Relaxed structures from a DFT study of gaseous SiH2(OH)2; name: dihydroxysilane

They can include metastable forms and fragments. An ion may have rearranged or come apart. Learned potentials proposed many of the starting structures.

The neutral form of SiH2(OH)2 (4 H, 2 O and 1 Si atoms, singlet), relaxed in ωB97X-D3(BJ):
7
pbc="F F F"
Si 0.336 0.25 -0.129
H 1.678 -0.282 -0.445
H 0.245 1.717 -0.296
O -0.052 0.001 1.451
H 0.04 -0.888 1.799
O -0.664 -0.535 -1.176
H -1.583 -0.263 -1.204

The cation of SiH2(OH)2 (4 H, 2 O and 1 Si atoms, charge +1, doublet), relaxed in ωB97X-D3(BJ):
7
pbc="F F F"
Si 0.232 0.175 -0.088
H 1.699 0.135 -0.628
H 0.628 1.686 -0.253
O 0.197 -0.214 1.437
H -0.394 -0.747 1.98
O -0.783 -0.247 -1.215
H -1.58 -0.788 -1.233
